Relaxed surfaces of CaNiO3 (Pnma)

Miller indices refer to the conventional cell with roughly a = 4.8 Å, b = 5.2 Å, c = 8.7 Å. A slab's termination, or an adsorbate's site, needn't be the most stable one. Unless it was free, the lattice is the bulk crystal's, which may come from another functional.

A (102) slab (16 Ca, 16 Ni and 48 O atoms), relaxed in r2SCAN+U:
80
Lattice="5.2201 0 0 0 13.0208 0 0 0 27.7169" pbc="T T F"
O 0.094 11.629 7.609
O 2.516 11.629 7.609
Ni 1.305 10.386 7.813
O 0.057 8.925 8.121
O 2.553 8.925 8.121
O 3.915 1.259 8.315
O 3.915 4.787 8.497
Ca 1.305 0.266 8.557
Ni 3.915 3.058 8.618
Ca 3.915 7.166 8.85
Ca 3.915 10.723 9.121
O 1.305 6.686 9.192
Ni 1.305 8.546 9.373
Ca 1.305 4.43 9.552
O 1.305 10.371 9.61
O 2.689 2.625 9.864
O 5.141 2.625 9.864
Ni 3.915 1.203 10.177
O 2.692 12.892 10.473
O 5.138 12.892 10.473
O 0.075 8.124 10.773
O 2.535 8.124 10.773
Ni 1.305 6.801 11.051
O 0.071 5.402 11.353
O 2.539 5.402 11.353
O 3.915 10.585 11.561
Ni 3.915 12.418 11.801
Ca 1.305 10.071 11.939
O 3.915 1.26 12.048
Ca 3.915 3.565 12.098
O 1.305 3.136 12.42
Ca 1.305 0.788 12.474
Ca 3.915 7.325 12.497
Ni 1.305 4.994 12.667
O 1.305 6.824 12.916
O 2.691 11.99 13.126
O 5.139 11.99 13.126
Ni 3.915 10.62 13.426
O 2.691 9.264 13.712
O 5.139 9.264 13.712
O 0.081 4.55 14.005
O 2.529 4.55 14.005
Ni 1.305 3.194 14.291
O 0.081 1.824 14.591
O 2.529 1.824 14.591
O 3.915 6.99 14.801
Ni 3.915 8.82 15.05
Ca 3.915 0.005 15.242
Ca 1.305 6.489 15.219
O 3.915 10.678 15.297
Ca 1.305 10.249 15.619
O 1.305 12.554 15.669
Ca 3.915 3.743 15.778
Ni 1.305 1.396 15.915
O 1.305 3.229 16.156
O 2.681 8.412 16.364
O 5.149 8.412 16.364
Ni 3.915 7.013 16.666
O 2.685 5.69 16.944
O 5.145 5.69 16.944
O 0.082 0.922 17.244
O 2.528 0.922 17.244
Ni 1.305 12.611 17.54
O 0.079 11.189 17.853
O 2.531 11.189 17.853
O 3.915 3.443 18.107
Ca 3.915 9.384 18.164
Ni 3.915 5.268 18.344
O 3.915 7.128 18.525
Ca 1.305 3.091 18.596
Ca 1.305 6.648 18.867
Ni 1.305 10.756 19.099
Ca 3.915 0.527 19.16
O 1.305 9.027 19.22
O 1.305 12.555 19.402
O 2.667 4.889 19.596
O 5.163 4.889 19.596
Ni 3.915 3.428 19.904
O 2.704 2.185 20.108
O 5.126 2.185 20.108

A (121) slab (20 Ca, 20 Ni and 60 O atoms), relaxed in r2SCAN+U with the first 40 atoms held:
100
Lattice="9.9546 0 0 -4.7179 9.9459 0 0 0 26.1908" pbc="T T F"
Ni 1.264 7.412 11.157
Ca -2.144 7.542 11.237
O 0.443 0.285 11.264
O -1.915 5.17 11.406
O -0.118 3.027 11.519
Ca 4.113 8.149 11.611
Ni 8.023 3.32 11.7
O 2.481 6.146 11.811
O 6.189 3.658 11.908
O 4.84 1.085 11.953
O 7.993 1.505 12.016
O 1.925 8.878 12.061
O 5.634 6.39 12.158
Ni 0.091 9.216 12.269
Ca 4.002 4.387 12.358
O -1.722 9.509 12.45
O 0.075 7.366 12.563
O 2.434 2.305 12.706
Ca 0.304 4.994 12.732
Ni 6.85 5.124 12.813
Ni 3.623 1.069 13.378
Ca 0.215 1.199 13.459
O 8.039 3.888 13.485
O 5.68 8.773 13.628
O -2.477 6.63 13.741
Ca 6.472 1.806 13.833
Ni 5.664 6.923 13.922
O 0.122 9.749 14.032
O 3.83 7.261 14.13
O 2.481 4.688 14.175
O 5.634 5.108 14.238
O 4.284 2.535 14.282
O 7.993 0.047 14.38
Ni 2.45 2.873 14.491
Ca 1.643 7.99 14.58
O 0.637 3.166 14.671
O 2.434 1.023 14.785
O 0.075 5.908 14.927
Ca -2.055 8.597 14.954
Ni 4.491 8.727 15.034
O 5.016 3.79 7.615
O 5.739 8.879 7.72
O 6.35 0.987 7.752
Ni 4.803 2.001 7.888
O 5.2 0.172 8.054
O 3.045 2.334 8.082
O 2.42 5.102 8.241
Ni -2.778 7.871 8.189
Ca 4.195 7.271 8.329
Ca 0.076 7.606 8.55
O -1.809 6.438 8.664
Ni 3.657 3.86 8.883
O 0.535 1.521 9.226
Ca 0.39 3.754 9.244
O -2.41 9.201 9.377
Ca 6.536 4.615 9.517
Ni -4.239 9.531 9.462
O 4.855 2.518 9.607
O 2.402 7.476 9.658
O 3.875 9.908 9.73
O 4.32 5.361 9.781
O 8.018 2.821 9.889
Ni 2.461 5.639 10.011
O 5.559 7.787 9.988
Ca 6.461 0.757 10.181
O 0.634 5.894 10.199
O 2.475 3.81 10.334
Ca 2.665 1.32 10.411
O 0.056 8.645 10.494
Ni 9.241 1.475 10.563
Ni 1.233 4.718 15.627
O 5.699 7.494 15.697
Ca -2.146 4.873 15.78
O 7.998 2.383 15.857
O -0.115 0.299 15.992
Ca 4.012 5.436 16.01
Ni 8.012 0.554 16.18
O 0.197 8.352 16.203
O 2.456 3.372 16.301
O 6.153 0.832 16.41
O 1.881 6.231 16.461
O 3.353 8.663 16.533
O 5.618 3.675 16.584
Ca 3.937 1.578 16.674
Ni 0.04 6.607 16.729
O -1.789 6.938 16.814
Ca 0.129 2.439 16.947
O -0.016 4.672 16.965
Ni 6.817 2.333 17.308
O -2.39 9.701 17.527
Ca 5.679 8.533 17.641
O 8.054 1.091 17.95
Ca 1.561 8.868 17.862
Ni -1.421 8.268 18.002
O 7.428 3.859 18.109
O 5.274 6.021 18.137
Ni 5.67 4.192 18.303
O 4.124 5.206 18.439
O 0.017 7.26 18.471
O 5.458 2.403 18.576

A (103) slab (20 Ca, 20 Ni and 60 O atoms), relaxed in r2SCAN+U:
100
Lattice="5.2201 0 0 0 16.9398 0 0 0 28.1092" pbc="T T F"
O 0.057 11.904 7.574
O 2.553 11.904 7.574
Ni 1.305 13.376 7.577
O 0.102 14.648 7.593
O 2.508 14.648 7.593
Ca 3.915 10.144 8.022
O 1.305 9.489 8.113
Ni 1.305 11.236 8.71
O 3.915 0.152 8.801
Ca 3.915 13.497 8.922
Ca 1.305 16.082 8.861
O 1.305 13.01 9.334
Ni 3.915 1.853 9.445
O 3.915 3.58 9.666
Ni 1.305 9.129 9.922
O 0.048 7.731 10.048
O 2.562 7.731 10.048
O 0.074 10.51 9.963
O 2.536 10.51 9.963
Ca 3.915 5.785 10.498
O 2.687 1.186 10.588
O 5.143 1.186 10.588
Ca 1.305 3.006 10.627
O 2.695 15.306 10.644
O 5.135 15.306 10.644
Ni 3.915 16.67 10.618
O 1.305 5.3 10.682
Ni 1.305 7.105 11.221
O 3.915 12.821 11.257
Ca 3.915 9.349 11.491
Ca 1.305 12.176 11.501
O 1.305 8.839 11.806
Ni 3.915 14.574 11.855
Ni 1.305 5.064 12.533
O 0.076 6.421 12.495
O 2.534 6.421 12.495
O 3.915 16.356 12.462
O 0.069 3.646 12.571
O 2.541 3.646 12.571
Ca 1.305 15.81 12.785
Ca 3.915 1.673 12.956
O 2.691 11.098 13.107
O 5.139 11.098 13.107
Ni 3.915 12.488 13.089
O 2.694 13.893 13.069
O 5.136 13.893 13.069
O 1.305 1.214 13.175
O 3.915 8.649 13.737
Ni 1.305 2.988 13.786
Ca 1.305 8.099 14.006
Ca 3.915 5.291 14.104
Ni 3.915 10.403 14.323
O 1.305 4.742 14.372
O 3.915 12.177 14.934
Ni 1.305 0.903 15.02
O 0.081 2.293 15.003
O 2.529 2.293 15.003
O 0.084 16.437 15.04
O 2.526 16.437 15.04
Ca 1.305 11.718 15.154
Ca 3.915 14.521 15.324
O 2.679 9.745 15.539
O 5.151 9.745 15.539
O 2.686 6.969 15.615
O 5.144 6.969 15.615
Ni 3.915 8.327 15.576
O 1.305 13.974 15.647
O 3.915 4.552 16.304
Ni 1.305 15.756 16.254
Ca 3.915 1.215 16.608
Ca 1.305 4.042 16.618
O 1.305 0.57 16.852
Ni 3.915 6.286 16.889
O 3.915 8.091 17.427
Ca 3.915 10.384 17.482
O 0.077 12.205 17.521
O 2.533 12.205 17.521
Ni 1.305 13.66 17.491
O 0.085 15.025 17.465
O 2.525 15.025 17.465
Ca 1.305 7.606 17.611
O 2.684 2.881 18.146
O 5.146 2.881 18.146
O 2.658 5.66 18.061
O 5.172 5.66 18.061
Ni 3.915 4.262 18.187
O 1.305 9.811 18.443
Ni 1.305 11.538 18.664
O 3.915 0.38 18.775
Ca 3.915 14.249 19.248
Ca 1.305 16.833 19.187
O 1.305 13.239 19.308
Ni 3.915 2.154 19.399
O 3.915 3.902 19.996
Ca 1.305 3.247 20.087
Ni 3.915 0.014 20.532
O 2.667 1.487 20.535
O 5.163 1.487 20.535
O 2.712 15.683 20.516
O 5.119 15.683 20.516

A (121) slab (20 Ca, 20 Ni and 60 O atoms), relaxed in r2SCAN+U with the first 40 atoms held:
100
Lattice="9.9546 0 0 -4.7179 9.9459 0 0 0 27.2852" pbc="T T F"
Ni 3.623 3.808 11.704
Ca 0.215 3.939 11.784
O -1.915 6.628 11.811
O 0.443 1.567 11.953
O -2.477 9.37 12.067
Ca 6.472 4.546 12.158
Ni -4.29 9.663 12.247
O 4.84 2.543 12.358
O 8.548 0.055 12.456
O 2.481 7.428 12.5
O 4.284 5.275 12.608
O 5.634 7.848 12.563
O 7.993 2.787 12.706
Ni 2.45 5.613 12.816
Ca 6.361 0.784 12.905
O 0.637 5.906 12.997
O 2.434 3.762 13.11
Ca 2.663 1.391 13.279
O 0.075 8.648 13.253
Ni 9.209 1.521 13.36
Ni 1.264 7.412 13.925
O 0.443 0.285 14.032
Ca -2.144 7.542 14.006
O -1.915 5.17 14.175
O -0.118 3.027 14.288
Ca 4.113 8.149 14.38
Ni 8.023 3.32 14.469
O 2.481 6.146 14.58
O 4.84 1.085 14.722
O 6.189 3.658 14.677
O 7.993 1.505 14.785
O 1.925 8.878 14.83
O 5.634 6.39 14.927
Ni 0.091 9.216 15.038
Ca 4.002 4.387 15.127
O -1.722 9.509 15.219
O 0.075 7.366 15.332
O 2.434 2.305 15.474
Ca 0.304 4.994 15.501
Ni 6.85 5.124 15.581
O 0.561 4.161 7.61
O 2.266 2.116 7.806
Ni 0.5 2.312 7.941
O 8.57 2.652 8.125
O 0.32 0.578 8.246
O -2.004 5.343 8.281
Ca 6.567 3.429 8.677
O 4.855 1.356 8.819
Ni -0.714 4.202 8.912
Ca 2.478 3.939 8.96
Ca 2.371 0.29 9.177
Ni 6.034 0.145 9.547
O 0.486 2.919 9.637
O -1.856 7.893 9.749
O 2.381 8.765 9.799
O -0.127 5.687 9.902
Ca 8.947 0.997 9.978
Ni -1.958 6.011 9.982
O 4.801 3.789 10.209
O 6.161 6.36 10.288
O 6.669 1.62 10.354
O -1.984 4.191 10.388
O 5.616 9.11 10.495
Ni 4.782 1.973 10.574
O 2.995 2.268 10.79
Ca 4.048 7.288 10.836
O 4.862 0.105 10.888
O 2.443 5.072 11.012
Ca 0.187 7.61 11.125
Ni -3.081 7.854 11.12
Ni 3.6 1.078 16.165
Ca 0.332 1.323 16.161
O 8.03 3.86 16.273
Ca 6.425 1.645 16.449
O 5.612 8.827 16.398
O -2.477 6.664 16.496
Ni 5.691 6.959 16.711
O 0.14 9.769 16.79
O 2.503 4.742 16.897
O 3.804 7.313 16.931
O 4.312 2.573 16.997
O 5.672 5.144 17.076
Ni 2.476 2.921 17.304
Ca 1.527 7.936 17.307
O 0.646 3.246 17.384
O 8.092 0.168 17.486
O 2.375 1.04 17.537
O 0.032 6.014 17.648
Ni 4.439 8.788 17.739
Ca -1.852 8.643 18.108
Ca -1.959 4.994 18.325
Ni 1.233 4.731 18.373
O 5.618 7.577 18.467
Ca 3.906 5.504 18.608
O 2.523 3.589 19.004
O 0.199 8.355 19.039
O 1.903 6.28 19.16
Ni 0.019 6.62 19.344
O -1.747 6.817 19.479
O -0.042 4.772 19.675

A (131) slab (28 Ca, 28 Ni and 84 O atoms), relaxed in r2SCAN+U with the first 62 atoms held:
140
Lattice="9.9546 0 0 2.8777 13.7299 0 0 0 28.4081" pbc="T T F"
O 10.076 12.498 11.793
O 3.275 12.923 11.787
Ca 2.663 2.752 11.929
Ca 4.113 9.599 11.922
Ni 9.209 2.893 11.988
O 8.039 6.626 12.201
O 11.88 10.391 12.248
O 4.793 0.094 12.338
O 2.481 7.654 12.443
Ni 10.046 10.758 12.399
O 8.233 11.077 12.529
O 9.836 4.529 12.66
O 5.634 7.952 12.746
Ni 8.023 4.848 12.791
O 0.443 1.783 12.851
O 6.189 5.215 12.942
O 10.03 8.98 12.988
Ni 8.86 12.713 13.202
Ca 4.002 6.007 13.268
Ca 5.451 12.854 13.26
O 4.84 2.683 13.403
O 7.993 3.108 13.396
Ca 10.259 6.667 13.539
Ca 11.708 13.514 13.531
Ni 6.85 6.808 13.597
O 5.68 10.541 13.811
O 6.643 0.576 13.857
O 2.434 4.009 13.947
Ni 4.809 0.944 14.008
O 2.996 1.262 14.139
O 10.076 11.569 14.052
O 7.477 8.445 14.269
Ni 5.664 8.763 14.4
O 3.275 11.867 14.356
O 8.039 5.698 14.461
O 3.83 9.13 14.551
O 7.671 12.895 14.597
Ni 3.623 2.898 14.811
Ca 10.169 3.039 14.869
Ca 11.597 9.922 14.877
O 2.481 6.598 15.012
O 5.634 7.023 15.006
Ca 6.472 3.699 15.141
Ca 7.9 10.582 15.148
Ni 4.491 10.724 15.206
O 0.443 0.727 15.42
O 4.284 4.491 15.466
Ni 2.45 4.859 15.617
O 10.03 7.924 15.557
O 4.84 1.754 15.662
O 10.592 5.177 15.748
O 5.118 12.36 15.879
O 7.993 2.052 15.965
Ni 3.305 12.678 16.01
O 5.68 9.613 16.07
O 2.434 3.08 16.207
O 11.426 13.045 16.161
Ni 11.219 6.813 16.421
Ca 6.361 0.108 16.486
Ca 7.81 6.954 16.479
O 10.076 10.513 16.621
O 3.275 10.938 16.615
O 4.678 1.782 7.652
Ni 5.96 0.798 8.452
O 4.866 4.574 8.678
Ca 2.753 0.951 8.762
O 10.169 13.425 8.873
O 6.651 2.417 9.04
O 5.792 12.423 9.041
Ca 8.659 1.483 9.091
Ni 4.818 2.834 9.203
O 2.336 5.873 9.197
O 2.998 3.109 9.424
Ni 5.599 10.61 9.43
O 0.461 0.101 9.487
O 7.263 9.857 9.541
O 3.827 11.041 9.798
O 4.844 0.935 9.873
Ni 3.582 4.801 9.992
O 6.232 8.939 9.99
Ca 11.608 11.79 10.145
O 2.537 8.583 10.247
Ca 10.393 5.019 10.326
Ni 4.536 12.61 10.405
O 10.373 2.696 10.538
Ca 6.247 5.472 10.483
Ca 7.75 12.335 10.526
O 4.264 6.386 10.693
O 10.015 9.97 10.726
Ni 2.467 6.833 10.775
O 4.868 3.643 10.88
O 10.583 7.143 10.972
O 2.269 0.583 11.087
O 8.023 4.056 11.085
Ni 0.464 0.905 11.18
O 8.55 1.272 11.367
O 5.66 11.575 11.39
O 2.419 5.017 11.451
Ni 11.23 8.792 11.554
Ca 6.303 1.971 11.692
Ca 7.931 8.924 11.721
Ca 2.542 0.783 16.687
Ca 4.17 7.735 16.716
Ni 9.198 0.915 16.854
O 8.055 4.689 16.957
O 1.924 8.435 17.041
O 7.691 11.861 17.018
Ni 10.009 8.801 17.228
O 2.451 5.65 17.323
O 8.205 9.123 17.321
O 9.845 2.563 17.436
O 5.606 6.063 17.529
Ni 8.007 2.873 17.633
O 6.21 3.32 17.716
O 3.336 13.466 17.682
Ca 4.226 4.234 17.925
O 10.055 7.01 17.871
Ca 5.601 11.101 17.883
Ni 8.815 10.826 18.003
Ca 10.035 4.687 18.082
O 7.937 1.123 18.162
Ca 11.698 11.646 18.263
O 4.241 0.767 18.418
Ni 6.891 4.905 18.416
O 5.629 8.771 18.536
O 9.524 12.396 18.61
O 10.012 9.605 18.921
O 6.088 13.579 18.867
O 7.475 6.598 18.984
Ni 7.752 12.826 18.978
O 8.137 3.833 19.211
Ni 5.656 6.872 19.205
Ca 1.814 8.224 19.317
O 3.822 7.289 19.369
O 7.559 11.013 19.367
O 3.182 10.011 19.535
Ca 7.72 8.756 19.646
O 5.608 5.132 19.73
Ni 4.513 8.909 19.956
O 5.795 7.924 20.757

A (120) slab (20 Ca, 20 Ni and 60 O atoms), relaxed in r2SCAN+U with the first 38 atoms held:
100
Lattice="8.6955 0 0 0 11.0082 0 0 0 26.499" pbc="T T F"
Ni 6.518 1.888 11.245
O 1.472 4.676 11.169
O 0.761 7.394 11.246
O 1.472 10.101 11.317
O 7.223 0.223 11.735
O 7.934 2.93 11.806
Ni 2.178 8.436 11.807
O 7.223 5.648 11.883
Ca 3.615 3.467 12.095
Ca 7.963 8.99 12.106
O 2.876 6.809 12.318
Ni 6.525 4.021 12.394
O 3.586 9.527 12.395
O 2.876 1.226 12.466
O 5.82 2.356 12.884
O 5.109 5.063 12.955
O 5.82 7.781 13.032
Ni 2.17 10.569 12.956
Ca 0.732 5.6 13.244
Ca 5.08 0.115 13.255
O 0.761 0.652 13.544
Ni 6.518 6.155 13.543
O 1.472 8.943 13.467
O 1.472 3.359 13.615
O 7.223 4.489 14.033
Ni 2.178 1.694 14.105
O 7.934 7.196 14.104
O 7.223 9.914 14.181
Ca 7.963 2.249 14.404
Ca 3.615 7.733 14.393
O 2.876 0.068 14.616
O 3.586 2.786 14.693
Ni 6.525 8.288 14.692
O 2.876 5.492 14.764
O 5.82 6.622 15.182
O 5.82 1.039 15.33
Ni 2.17 3.827 15.254
O 5.109 9.329 15.253
O 5.689 7.757 7.444
Ni 6.159 6.121 7.835
Ca 8.101 0.155 7.916
O 3.742 1.135 7.876
O 2.998 3.63 7.923
O 6.495 4.452 8.056
O 1.562 10.192 8.101
Ni 2.335 2.014 8.374
O 5.87 10.32 8.38
Ca 5.074 2.809 8.717
Ni 6.42 8.601 8.785
O 1.415 0.415 8.88
O 0.809 3.038 8.938
O 1.413 5.813 9.039
Ca 0.765 8.053 9.023
O 7.043 6.889 9.22
Ca 3.657 10.334 9.431
Ni 2.191 4.168 9.472
O 7.218 1.381 9.562
O 7.9 9.6 9.555
Ca 8.006 4.64 9.803
O 2.864 2.508 10.021
O 2.881 7.977 10.138
Ni 6.487 10.73 10.092
O 3.595 5.227 10.162
O 5.737 9.09 10.525
O 5.104 0.79 10.672
Ni 2.181 6.278 10.657
O 5.807 3.53 10.76
Ca 0.747 1.355 11.026
Ca 5.063 6.86 11.013
Ca 5.095 4.361 15.473
Ca 0.715 9.864 15.486
O 1.46 2.185 15.739
O 0.757 4.925 15.827
Ni 6.529 10.445 15.842
O 1.389 7.633 15.974
O 7.943 0.489 16.337
Ni 2.139 5.993 16.407
O 7.229 8.747 16.361
O 7.212 3.208 16.478
Ca 3.658 1.075 16.696
O 2.87 4.334 16.937
O 3.552 7.123 16.944
Ni 6.538 1.547 17.027
Ca 8.005 6.389 17.067
O 2.696 9.834 17.279
Ca 5.112 8.67 17.476
O 5.761 10.91 17.46
O 5.157 2.677 17.561
O 5.763 5.3 17.619
Ni 2.072 8.123 17.714
Ca 0.726 2.906 17.782
Ni 6.683 3.701 18.125
O 1.522 6.403 18.118
O 2.147 1.263 18.443
O 5.91 6.531 18.398
O 7.346 2.086 18.576
O 8.089 4.581 18.623
Ca 3.753 5.561 18.583
Ni 1.812 10.602 18.664
O 1.341 8.967 19.055

A (101) slab (24 Ca, 24 Ni and 72 O atoms), relaxed in r2SCAN+U with the first 48 atoms held:
120
Lattice="5.2201 0 0 0 19.9092 0 0 0 27.7266" pbc="T T F"
O 1.305 9.836 11.743
O 1.305 19.791 11.743
O 2.694 2.434 11.751
O 5.136 2.434 11.751
O 2.694 12.389 11.751
O 5.136 12.389 11.751
Ca 3.915 6.472 11.918
Ca 3.915 16.426 11.918
Ni 1.305 8.023 12.087
Ni 1.305 17.978 12.087
O 1.305 6.189 12.484
O 1.305 16.144 12.484
O 3.915 4.284 12.774
O 3.915 14.239 12.774
Ni 3.915 2.45 13.172
Ni 3.915 12.405 13.172
Ca 1.305 4.002 13.341
Ca 1.305 13.956 13.341
O 3.915 0.637 13.516
O 0.084 8.039 13.508
O 2.526 8.039 13.508
O 3.915 10.592 13.516
O 0.084 17.994 13.508
O 2.526 17.994 13.508
Ca 1.305 0.304 14.054
Ca 1.305 10.259 14.054
Ni 1.305 6.85 14.207
Ni 1.305 16.805 14.207
O 2.694 2.481 14.55
O 5.136 2.481 14.55
O 2.694 12.435 14.55
O 5.136 12.435 14.55
O 0.084 5.634 14.941
O 2.526 5.634 14.941
O 0.084 15.588 14.941
O 2.526 15.588 14.941
Ni 3.915 1.264 15.285
Ni 3.915 11.219 15.285
Ca 3.915 7.81 15.438
Ca 3.915 17.765 15.438
O 2.694 0.075 15.984
O 5.136 0.075 15.984
O 1.305 7.477 15.976
O 2.694 10.03 15.984
O 5.136 10.03 15.984
O 1.305 17.432 15.976
Ca 3.915 4.113 16.151
Ca 3.915 14.067 16.151
O 1.571 1.953 7.355
O 1.342 12.065 7.505
Ni 1.388 0.417 7.862
Ni 1.351 10.459 7.902
O 0.453 4.57 7.994
O 1.333 8.555 8.213
O 1.375 18.414 8.239
O 4.196 16.274 8.304
O 3.801 6.415 8.407
Ca 3.985 8.518 8.518
Ca 3.952 18.437 8.542
Ni 4.177 4.741 8.908
Ni 3.986 14.633 8.89
Ca 1.466 6.295 9.089
O 0.102 0.353 9.216
O 2.598 0.357 9.284
O 4.081 2.941 9.343
O 0.099 10.381 9.292
O 2.594 10.353 9.299
O 3.903 12.879 9.314
Ca 1.25 16.327 9.311
Ca 1.313 2.925 9.513
Ca 1.33 12.562 9.812
Ni 1.331 9.205 9.975
Ni 1.337 19.147 9.971
O 2.707 4.764 10.209
O 2.698 14.772 10.209
O 5.218 14.688 10.26
O 5.129 4.888 10.417
O 0.075 8.009 10.653
O 2.561 8.006 10.688
O 0.072 17.928 10.662
O 2.554 17.912 10.674
Ni 3.914 3.617 11.043
Ni 3.92 13.547 11.038
Ca 3.961 0.478 11.22
Ca 3.938 10.245 11.301
Ni 1.303 5.685 16.315
Ni 1.3 15.641 16.33
O 1.289 3.838 16.777
O 1.218 13.826 16.754
O 3.94 1.907 17.033
O 3.912 11.873 17.016
Ni 3.932 0.097 17.398
Ni 3.906 10.046 17.422
O 0.062 5.732 17.677
O 2.542 5.713 17.678
O 3.906 8.222 17.729
O 2.569 15.654 17.655
O 3.935 18.164 17.729
O 0.119 15.786 17.782
Ca 1.407 17.981 18.149
Ca 1.222 1.823 18.224
Ca 1.272 11.684 18.197
Ca 1.286 8.017 18.289
Ni 1.293 4.55 18.42
Ni 1.294 14.461 18.426
O 2.686 0.047 18.783
O 2.67 9.957 18.787
O 5.126 9.956 18.803
O 5.15 19.892 18.833
O 0.064 13.523 19.232
O 2.498 13.47 19.211
O 0.079 3.6 19.283
O 2.476 3.584 19.293
Ni 3.843 18.722 19.446
Ni 3.896 8.681 19.453
Ca 3.844 15.262 19.472
Ca 3.9 5.541 19.558
O 2.713 7.513 20.072
O 5.077 7.514 20.077
O 2.935 17.422 20.073
